Relaxed structures from a DFT study of butanal adsorbed on hydroxylated α-Al2O3(0001), with 15.3 bridging OH per nm²

They can include metastable forms and reference structures, such as a clean host or a free molecule. Learned potentials proposed many of the starting structures, and made any amorphous part.

A slab (Al49C4H29O85), relaxed in r2SCAN+rVV10 with the first 35 atoms held:
167
Lattice="12.5758 0 0 -6.2879 10.891 0 0 0 28" pbc="T T F"
Al 0.001 0 5
Al 8.085 1.556 5
Al 3.594 3.112 5
Al -0.897 4.668 5
Al 7.187 6.224 5
Al 2.696 7.78 5
Al -1.796 9.335 5
O 11.002 0.59 5.137
O 1.299 1.069 5.137
O 3.871 1.453 5.137
O 6.511 2.146 5.137
O 9.383 2.625 5.137
O -0.621 3.009 5.137
O 2.019 3.702 5.137
O 4.892 4.181 5.137
O 7.464 4.565 5.137
O -2.472 5.258 5.137
O 0.401 5.737 5.137
O 2.972 6.121 5.137
O 5.612 6.814 5.137
O -4.091 7.293 5.137
O -1.519 7.677 5.137
O 1.121 8.369 5.137
O 3.994 8.848 5.137
O 6.565 9.233 5.137
O -3.37 9.925 5.137
O -0.498 10.404 5.137
O 2.074 10.789 5.137
Al 5.391 1.038 6.002
Al 0.899 2.594 6.002
Al 8.984 4.149 6.002
Al 4.492 5.705 6.002
Al 0.001 7.261 6.002
Al -4.49 8.817 6.002
Al 3.594 10.373 6.002
Al 2.695 0.519 6.282
Al 10.78 2.075 6.281
Al 6.289 3.631 6.282
Al 1.798 5.186 6.281
Al -2.694 6.742 6.281
Al 5.391 8.299 6.282
Al 0.899 9.854 6.281
O 4.275 0.066 7.282
O 6.789 0.559 7.279
O 9.597 0.933 7.279
O -0.217 1.622 7.279
O 2.298 2.115 7.277
O 5.106 2.489 7.281
O 7.867 3.177 7.282
O 10.381 3.671 7.279
O 0.614 4.045 7.277
O 3.378 4.734 7.279
O 5.892 5.227 7.279
O 8.7 5.601 7.28
O -1.114 6.289 7.281
O 1.399 6.783 7.279
O 4.209 7.156 7.28
O 6.971 7.844 7.281
O -3.092 8.338 7.279
O -0.283 8.713 7.279
O 2.479 9.4 7.281
O 4.992 9.894 7.278
O -4.774 10.267 7.279
Al -1.796 9.334 8.149
Al 0.002 -0.001 8.153
Al 8.086 1.554 8.151
Al 3.593 3.112 8.152
Al -0.896 4.666 8.15
Al 7.188 6.223 8.152
Al 2.698 7.778 8.15
Al 5.384 1.04 8.611
Al 0.897 2.593 8.612
Al 8.981 4.15 8.611
Al 4.49 5.705 8.612
Al -0.001 7.261 8.61
Al -4.494 8.82 8.614
Al 3.594 10.373 8.611
O 8.362 0.121 9.464
O 11.185 0.476 9.466
O 1.109 0.959 9.459
O 3.865 1.675 9.467
O 6.694 2.03 9.474
O 9.196 2.52 9.466
O -0.623 3.234 9.461
O 2.205 3.596 9.459
O 4.706 4.077 9.466
O 7.463 4.789 9.466
O -2.289 5.147 9.469
O 0.214 5.633 9.467
O 2.971 6.343 9.465
O 5.797 6.701 9.47
O 8.3 7.189 9.468
O -1.519 7.901 9.463
O 1.307 8.256 9.467
O 3.807 8.742 9.467
O 6.563 9.454 9.465
O -3.187 9.812 9.474
O -0.68 10.301 9.466
Al 2.683 0.517 10.403
Al 10.784 2.072 10.384
Al 6.29 3.631 10.385
Al 1.798 5.182 10.386
Al -2.693 6.743 10.384
Al 5.392 8.297 10.389
Al 0.905 9.853 10.377
Al 12.557 0.018 10.726
Al 8.066 1.579 10.724
Al 3.569 3.125 10.722
Al -0.922 4.688 10.722
Al 7.165 6.246 10.724
Al 2.675 7.795 10.722
Al -1.812 9.356 10.717
O 6.963 0.436 11.636
H 4.816 0.639 11.596
O 9.607 1.1 11.568
O -0.425 1.546 11.62
O 2.42 2.011 11.571
H 0.333 2.155 11.633
O 5.117 2.651 11.564
O 7.665 3.1 11.63
O -2.045 3.556 11.611
O 0.62 4.216 11.567
O 3.173 4.647 11.633
O 6.041 5.11 11.614
O 8.708 5.772 11.57
O -1.319 6.212 11.628
O 1.551 6.665 11.612
H -0.559 6.819 11.643
O 4.215 7.319 11.569
O 6.763 7.766 11.631
O -2.927 8.227 11.624
O -0.269 8.879 11.564
O 2.279 9.32 11.628
O 5.138 9.778 11.611
H 3.043 9.923 11.642
O -4.772 10.445 11.584
O -2.201 10.887 11.612
H 8.419 3.713 11.65
H 3.925 5.264 11.651
H 7.507 8.391 11.663
H 7.443 0.105 12.4
H -1.643 3.266 12.433
H 6.437 4.829 12.443
H 1.951 6.374 12.435
H -2.497 7.9 12.419
H 5.534 9.507 12.443
H 9.786 1.358 12.471
H 2.571 1.795 12.496
H 5.253 2.961 12.459
H 0.785 4.467 12.476
H 8.868 6.037 12.475
H 4.386 7.581 12.473
H -0.08 9.129 12.468
H -4.633 10.714 12.5
H 5.53 0.767 13.679
O 2.509 0.602 14.135
H 4.013 2.809 14.059
H 6.572 3.007 14.08
H -2.525 9.919 14.065
C 3.621 0.117 14.211
C 4.856 0.892 14.538
C 4.633 2.365 14.844
C 5.95 3.122 14.976
H 5.78 4.188 15.142
H 5.355 0.379 15.372
H 4.045 2.464 15.76
H 6.537 2.746 15.818

A slab (Al49C4H29O85), relaxed in r2SCAN+rVV10 with the first 35 atoms held:
167
Lattice="12.5758 0 0 -6.2879 10.891 0 0 0 28" pbc="T T F"
Al 0.001 0 5
Al 8.085 1.556 5
Al 3.594 3.112 5
Al -0.897 4.668 5
Al 7.187 6.224 5
Al 2.696 7.78 5
Al -1.796 9.335 5
O 11.002 0.59 5.137
O 1.299 1.069 5.137
O 3.871 1.453 5.137
O 6.511 2.146 5.137
O 9.383 2.625 5.137
O -0.621 3.009 5.137
O 2.019 3.702 5.137
O 4.892 4.181 5.137
O 7.464 4.565 5.137
O -2.472 5.258 5.137
O 0.401 5.737 5.137
O 2.972 6.121 5.137
O 5.612 6.814 5.137
O -4.091 7.293 5.137
O -1.519 7.677 5.137
O 1.121 8.369 5.137
O 3.994 8.848 5.137
O 6.565 9.233 5.137
O -3.37 9.925 5.137
O -0.498 10.404 5.137
O 2.074 10.789 5.137
Al 5.391 1.038 6.002
Al 0.899 2.594 6.002
Al 8.984 4.149 6.002
Al 4.492 5.705 6.002
Al 0.001 7.261 6.002
Al -4.49 8.817 6.002
Al 3.594 10.373 6.002
Al 2.695 0.52 6.281
Al 10.78 2.075 6.281
Al 6.288 3.631 6.282
Al 1.798 5.186 6.281
Al -2.694 6.742 6.28
Al 5.391 8.299 6.281
Al 0.899 9.854 6.28
O 4.274 0.066 7.282
O 6.788 0.559 7.279
O 9.597 0.933 7.278
O -0.217 1.622 7.279
O 2.298 2.115 7.277
O 5.105 2.489 7.281
O 7.867 3.177 7.282
O 10.381 3.671 7.278
O 0.614 4.045 7.277
O 3.379 4.734 7.279
O 5.891 5.227 7.279
O 8.699 5.601 7.279
O -1.114 6.289 7.28
O 1.399 6.782 7.278
O 4.209 7.157 7.279
O 6.97 7.845 7.28
O -3.092 8.339 7.279
O -0.283 8.713 7.278
O 2.479 9.401 7.28
O 4.993 9.894 7.278
O -4.774 10.267 7.279
Al 2.698 7.778 8.15
Al -1.795 9.334 8.149
Al 0.002 0 8.151
Al 8.085 1.554 8.151
Al 3.592 3.112 8.154
Al -0.896 4.665 8.15
Al 7.187 6.223 8.151
Al 5.383 1.041 8.613
Al 0.897 2.593 8.612
Al 8.979 4.15 8.611
Al 4.49 5.705 8.612
Al 0 7.261 8.608
Al -4.494 8.821 8.613
Al 3.593 10.373 8.609
O 8.361 0.121 9.462
O 11.184 0.477 9.465
O 1.109 0.959 9.459
O 3.866 1.675 9.47
O 6.692 2.033 9.472
O 9.195 2.52 9.466
O -0.624 3.234 9.461
O 2.204 3.597 9.457
O 4.706 4.076 9.469
O 7.462 4.789 9.465
O -2.29 5.146 9.468
O 0.212 5.633 9.466
O 2.971 6.344 9.464
O 5.796 6.701 9.47
O 8.298 7.189 9.464
O -1.518 7.901 9.459
O 1.308 8.257 9.464
O 3.807 8.744 9.466
O 6.564 9.454 9.466
O -3.189 9.814 9.477
O -0.683 10.3 9.465
Al 2.687 0.52 10.408
Al 10.781 2.073 10.383
Al 6.287 3.63 10.389
Al 1.797 5.183 10.384
Al -2.695 6.741 10.376
Al 5.39 8.297 10.388
Al 0.905 9.853 10.375
Al 12.553 0.02 10.721
Al 8.062 1.578 10.723
Al 3.568 3.127 10.727
Al -0.922 4.687 10.723
Al 7.165 6.245 10.722
Al 2.674 7.797 10.721
Al -1.811 9.355 10.715
O 6.944 0.438 11.616
H 4.82 0.618 11.635
O 9.603 1.099 11.567
O -0.426 1.545 11.619
O 2.421 2.011 11.571
H 0.332 2.156 11.631
O 5.112 2.656 11.576
O 7.663 3.099 11.631
O -2.046 3.556 11.61
O 0.619 4.216 11.566
O 3.169 4.652 11.63
O 6.043 5.112 11.616
O 8.707 5.773 11.569
O -1.321 6.212 11.629
O 1.55 6.667 11.611
H -0.56 6.819 11.64
O 4.215 7.322 11.569
O 6.766 7.768 11.63
O -2.931 8.22 11.606
H 7.51 8.392 11.639
O -0.267 8.87 11.558
O 2.273 9.32 11.627
O 5.138 9.779 11.609
H 3.03 9.931 11.648
O -4.779 10.45 11.594
O -2.205 10.873 11.629
H 8.418 3.711 11.65
H 3.922 5.267 11.65
H 7.369 0.141 12.424
H -1.645 3.264 12.433
H 6.453 4.821 12.434
H 1.952 6.371 12.431
H -2.508 7.883 12.399
H 5.537 9.507 12.44
H 9.779 1.357 12.471
H 2.572 1.815 12.502
H 5.254 2.949 12.475
H 0.791 4.458 12.475
H 8.863 6.041 12.475
H 4.382 7.587 12.473
H -0.04 9.106 12.456
H -4.664 10.777 12.492
H -4.219 8.899 13.714
H -1.727 9.284 13.947
O 2.52 0.747 14.129
H 4.535 0.825 14.136
C 3.609 0.226 14.257
H -2.695 6.952 14.322
C -2.468 9.69 14.646
C -3.726 8.839 14.686
H 8.246 6.775 14.976
C -3.424 7.383 15.018
H -4.422 9.257 15.417
H -1.956 9.703 15.62
H -2.999 7.278 16.02

A slab (Al49C4H29O85), relaxed in r2SCAN+rVV10 with the first 35 atoms held:
167
Lattice="12.5758 0 0 -6.2879 10.891 0 0 0 28" pbc="T T F"
Al 0.001 0 5
Al 8.085 1.556 5
Al 3.594 3.112 5
Al -0.897 4.668 5
Al 7.187 6.224 5
Al 2.696 7.78 5
Al -1.796 9.335 5
O 11.002 0.59 5.137
O 1.299 1.069 5.137
O 3.871 1.453 5.137
O 6.511 2.146 5.137
O 9.383 2.625 5.137
O -0.621 3.009 5.137
O 2.019 3.702 5.137
O 4.892 4.181 5.137
O 7.464 4.565 5.137
O -2.472 5.258 5.137
O 0.401 5.737 5.137
O 2.972 6.121 5.137
O 5.612 6.814 5.137
O -4.091 7.293 5.137
O -1.519 7.677 5.137
O 1.121 8.369 5.137
O 3.994 8.848 5.137
O 6.565 9.233 5.137
O -3.37 9.925 5.137
O -0.498 10.404 5.137
O 2.074 10.789 5.137
Al 5.391 1.038 6.002
Al 0.899 2.594 6.002
Al 8.984 4.149 6.002
Al 4.492 5.705 6.002
Al 0.001 7.261 6.002
Al -4.49 8.817 6.002
Al 3.594 10.373 6.002
Al 2.696 0.519 6.281
Al 10.779 2.075 6.281
Al 6.289 3.631 6.281
Al 1.797 5.187 6.281
Al -2.694 6.742 6.281
Al 5.39 8.299 6.281
Al 0.899 9.854 6.281
O 4.273 0.066 7.282
O 6.788 0.559 7.278
O 9.597 0.933 7.28
O -0.216 1.622 7.281
O 2.298 2.115 7.279
O 5.106 2.489 7.278
O 7.869 3.177 7.281
O 10.382 3.67 7.278
O 0.615 4.044 7.28
O 3.377 4.733 7.281
O 5.891 5.227 7.279
O 8.7 5.601 7.279
O -1.114 6.288 7.279
O 1.4 6.782 7.278
O 4.208 7.156 7.279
O 6.97 7.845 7.282
O -3.093 8.34 7.279
O -0.283 8.711 7.276
O 2.479 9.401 7.28
O 4.993 9.894 7.278
O -4.775 10.269 7.28
Al 0 0 8.148
Al 3.596 3.111 8.149
Al -1.793 9.334 8.149
Al 8.085 1.554 8.155
Al -0.897 4.666 8.151
Al 7.188 6.222 8.151
Al 2.696 7.779 8.152
Al 5.389 1.036 8.611
Al 0.895 2.596 8.611
Al 8.98 4.147 8.611
Al 4.489 5.708 8.612
Al 0 7.262 8.611
Al -4.494 8.818 8.611
Al 3.587 10.374 8.614
O 8.355 0.12 9.464
O 11.186 0.478 9.466
O 1.114 0.968 9.467
O 3.871 1.678 9.467
O 6.693 2.037 9.465
O 9.195 2.519 9.468
O -0.623 3.232 9.466
O 2.203 3.59 9.47
O 4.707 4.078 9.466
O 7.462 4.789 9.463
O -2.288 5.144 9.465
O 0.213 5.632 9.467
O 2.971 6.344 9.464
O 5.796 6.702 9.472
O 8.296 7.188 9.464
O -1.523 7.897 9.456
O 1.307 8.257 9.463
O 3.81 8.744 9.464
O 6.568 9.457 9.47
O -3.193 9.813 9.478
O -0.688 10.293 9.46
Al 2.697 0.519 10.385
Al 10.776 2.074 10.389
Al 6.293 3.628 10.385
Al 1.798 5.188 10.389
Al -2.695 6.74 10.375
Al 5.39 8.297 10.39
Al 0.898 9.849 10.401
Al 12.551 0.02 10.714
Al 8.058 1.567 10.731
Al 3.573 3.139 10.719
Al -0.921 4.688 10.723
Al 7.166 6.244 10.724
Al 2.674 7.803 10.721
Al -1.81 9.349 10.718
O 6.913 0.447 11.581
H 4.852 0.597 11.601
O 9.606 1.096 11.563
O -0.421 1.542 11.629
O 2.458 2.001 11.621
H 0.322 2.169 11.643
O 5.11 2.664 11.579
O 7.662 3.094 11.629
O -2.047 3.557 11.611
H 8.42 3.703 11.646
O 0.62 4.209 11.569
O 3.17 4.655 11.63
O 6.047 5.11 11.616
O 8.711 5.766 11.561
O -1.321 6.214 11.627
O 1.545 6.668 11.604
H -0.566 6.83 11.638
O 4.214 7.323 11.571
O 6.768 7.765 11.634
O -2.942 8.223 11.606
O -0.277 8.871 11.564
O 2.268 9.317 11.623
O 5.145 9.779 11.611
O -4.775 10.46 11.603
O -2.201 10.884 11.622
H 3.917 5.278 11.654
H 7.522 8.378 11.659
H 3.005 9.948 11.663
H 2.902 1.717 12.424
H -1.659 3.266 12.439
H 6.461 4.822 12.433
H 1.925 6.4 12.444
H -2.518 7.889 12.4
H 5.549 9.494 12.434
H 1.574 -0.001 12.457
H 7.109 0.206 12.491
H 9.765 1.314 12.48
H 5.267 2.981 12.469
H 0.791 4.471 12.473
H 8.894 5.996 12.471
H 4.368 7.597 12.474
H -0.085 9.094 12.479
H -3.201 9.756 13.719
H -4.082 7.462 14.063
H -1.537 7.845 14.051
H 4.647 0.755 14.247
O -0.246 10.197 14.188
C -1.392 10.565 14.324
C -2.55 9.663 14.6
C -2.196 8.205 14.848
C -3.443 7.333 14.943
H -3.183 6.277 15.034
H -3.119 10.091 15.435
H -4.048 7.603 15.813
H -1.603 8.122 15.763

A slab (Al49C4H29O85), relaxed in r2SCAN+rVV10 with the first 35 atoms held:
167
Lattice="12.5758 0 0 -6.2879 10.891 0 0 0 28" pbc="T T F"
Al 0.001 0 5
Al 8.085 1.556 5
Al 3.594 3.112 5
Al -0.897 4.668 5
Al 7.187 6.224 5
Al 2.696 7.78 5
Al -1.796 9.335 5
O 11.002 0.59 5.137
O 1.299 1.069 5.137
O 3.871 1.453 5.137
O 6.511 2.146 5.137
O 9.383 2.625 5.137
O -0.621 3.009 5.137
O 2.019 3.702 5.137
O 4.892 4.181 5.137
O 7.464 4.565 5.137
O -2.472 5.258 5.137
O 0.401 5.737 5.137
O 2.972 6.121 5.137
O 5.612 6.814 5.137
O -4.091 7.293 5.137
O -1.519 7.677 5.137
O 1.121 8.369 5.137
O 3.994 8.848 5.137
O 6.565 9.233 5.137
O -3.37 9.925 5.137
O -0.498 10.404 5.137
O 2.074 10.789 5.137
Al 5.391 1.038 6.002
Al 0.899 2.594 6.002
Al 8.984 4.149 6.002
Al 4.492 5.705 6.002
Al 0.001 7.261 6.002
Al -4.49 8.817 6.002
Al 3.594 10.373 6.002
Al 2.696 0.52 6.28
Al 10.78 2.075 6.281
Al 6.288 3.631 6.281
Al 1.797 5.187 6.281
Al -2.694 6.742 6.281
Al 5.39 8.298 6.281
Al 0.899 9.854 6.281
O 4.275 0.066 7.279
O 6.789 0.559 7.278
O 9.598 0.933 7.279
O -0.216 1.621 7.28
O 2.297 2.114 7.277
O 5.106 2.489 7.279
O 7.868 3.177 7.282
O 10.381 3.672 7.279
O 0.614 4.044 7.278
O 3.377 4.733 7.279
O 5.891 5.227 7.277
O 8.7 5.601 7.28
O -1.116 6.289 7.281
O 1.398 6.783 7.279
O 4.208 7.156 7.279
O 6.97 7.845 7.28
O -3.092 8.338 7.279
O -0.283 8.712 7.278
O 2.479 9.4 7.281
O 4.992 9.894 7.279
O -4.775 10.268 7.279
Al 7.186 6.222 8.15
Al -1.794 9.335 8.147
Al 8.086 1.554 8.151
Al 3.593 3.111 8.151
Al -0.896 4.666 8.152
Al 2.696 7.777 8.154
Al -6.287 10.89 8.151
Al 5.387 1.04 8.611
Al 0.896 2.594 8.612
Al 8.981 4.15 8.612
Al 4.487 5.705 8.613
Al 0 7.259 8.611
Al -4.495 8.818 8.611
Al 3.591 10.371 8.612
O 8.361 0.121 9.464
O 11.185 0.477 9.468
O 1.111 0.963 9.465
O 3.869 1.675 9.464
O 6.695 2.033 9.47
O 9.197 2.521 9.468
O -0.626 3.23 9.46
O 2.205 3.588 9.463
O 4.708 4.075 9.463
O 7.463 4.788 9.465
O -2.29 5.144 9.475
O 0.21 5.629 9.464
O 2.967 6.343 9.463
O 5.797 6.701 9.467
O 8.299 7.188 9.465
O -1.518 7.9 9.466
O 1.302 8.258 9.47
O 3.806 8.742 9.468
O 6.563 9.455 9.465
O -3.187 9.814 9.467
O -0.684 10.302 9.464
Al 2.695 0.52 10.388
Al 10.78 2.074 10.384
Al 6.289 3.629 10.388
Al 1.795 5.18 10.398
Al -2.694 6.741 10.381
Al 5.389 8.296 10.389
Al 0.902 9.851 10.383
Al 12.553 0.021 10.723
Al 8.063 1.576 10.722
Al 3.572 3.134 10.72
Al -0.912 4.684 10.726
Al 7.163 6.243 10.72
Al 2.673 7.789 10.728
Al -1.82 9.359 10.713
O 6.945 0.44 11.617
H 4.814 0.61 11.65
O 9.604 1.101 11.57
O -0.421 1.544 11.626
O 2.444 2 11.602
H 0.33 2.163 11.643
O 5.112 2.653 11.569
O 7.663 3.097 11.631
O -2.036 3.555 11.624
O 0.623 4.208 11.564
O 3.17 4.651 11.62
O 6.043 5.11 11.611
O 8.707 5.771 11.573
O -1.311 6.218 11.634
O 1.536 6.668 11.592
H -0.549 6.825 11.619
O 4.218 7.319 11.564
O 6.765 7.764 11.63
O -2.948 8.225 11.603
H 7.515 8.383 11.647
O -0.286 8.892 11.582
O 2.273 9.317 11.63
O 5.14 9.779 11.61
H 3.031 9.927 11.649
O -4.77 10.434 11.57
O -2.219 10.875 11.631
H 8.416 3.711 11.655
H 3.913 5.276 11.654
H 7.364 0.156 12.433
H 2.82 1.736 12.445
H -1.603 3.244 12.423
H 6.44 4.822 12.436
H -2.542 7.931 12.42
H 5.531 9.49 12.438
H 9.769 1.377 12.471
H 5.269 2.925 12.472
H 0.793 4.43 12.485
H 8.845 6.064 12.473
H 1.807 6.376 12.468
H 4.383 7.541 12.479
H -0.157 9.271 12.452
H -4.606 10.705 12.473
H 1.237 8.198 13.703
H -1.249 7.853 14.071
O 0.76 5.487 14.163
H -0.232 10.183 14.332
H -1.244 5.414 14.35
C -0.309 6.01 14.386
C -0.481 7.451 14.745
C 0.787 8.287 14.695
H 1.428 10.348 14.914
C 0.517 9.754 15.007
H 1.516 7.88 15.4
H -0.951 7.478 15.74
H 0.135 9.886 16.023

The free adsorbate (C4H8O), relaxed in r2SCAN+rVV10:
13
C4H8O
C 1.091 1.389 0.342
C -0.217 0.644 0.12
C 0.001 -0.831 -0.164
C -1.255 -1.616 -0.397
O -2.367 -1.154 -0.378
H 0.916 2.447 0.543
H 1.738 1.321 -0.536
H 1.643 0.977 1.19
H -0.867 0.746 0.992
H -0.77 1.086 -0.713
H 0.548 -1.326 0.65
H 0.637 -0.983 -1.048
H -1.098 -2.701 -0.6
